Relaxed crystal structures

UTe2I2 (C2/m), relaxed in r2SCAN+rVV10:
{"group": "C2/m", "cell": {"a": 7.607, "b": 14.189, "c": 7.731, "beta": 111.96}, "sites": [["U", "4g", 0, 0.1435, 0], ["Te", "4i", 0.1307, 0, 0.3388], ["Te", "4i", 0.3415, 0, 0.1235], ["I", "8j", 0.2282, 0.2069, 0.7481]]}

Gd2FeI2 (R-3m), relaxed in r2SCAN+rVV10:
{"group": "R-3m", "cell": {"a": 3.981, "c": 34.115}, "sites": [["Fe", "3a", 0, 0, 0], ["Gd", "6c", 0, 0, 0.387], ["I", "6c", 0, 0, 0.2176]]}

Th2OsI2 (R-3m), relaxed in r2SCAN+rVV10:
{"group": "R-3m", "cell": {"a": 4.162, "c": 33.282}, "sites": [["Os", "3a", 0, 0, 0], ["Th", "6c", 0, 0, 0.3791], ["I", "6c", 0, 0, 0.2177]]}

Th2OsI2 (R-3m), relaxed in HSE06+D3:
{"group": "R-3m", "cell": {"a": 4.094, "c": 32.478}, "sites": [["Os", "3a", 0, 0, 0], ["Th", "6c", 0, 0, 0.3805], ["I", "6c", 0, 0, 0.2155]]}

Th2IrI2 (R-3m), relaxed in r2SCAN+rVV10:
{"group": "R-3m", "cell": {"a": 4.182, "c": 33.304}, "sites": [["Ir", "3a", 0, 0, 0], ["Th", "6c", 0, 0, 0.3794], ["I", "6c", 0, 0, 0.2177]]}

Hf2IrI2 (R-3m), relaxed in r2SCAN+rVV10:
{"group": "R-3m", "cell": {"a": 3.835, "c": 31.615}, "sites": [["Ir", "3a", 0, 0, 0], ["Hf", "6c", 0, 0, 0.3785], ["I", "6c", 0, 0, 0.2225]]}
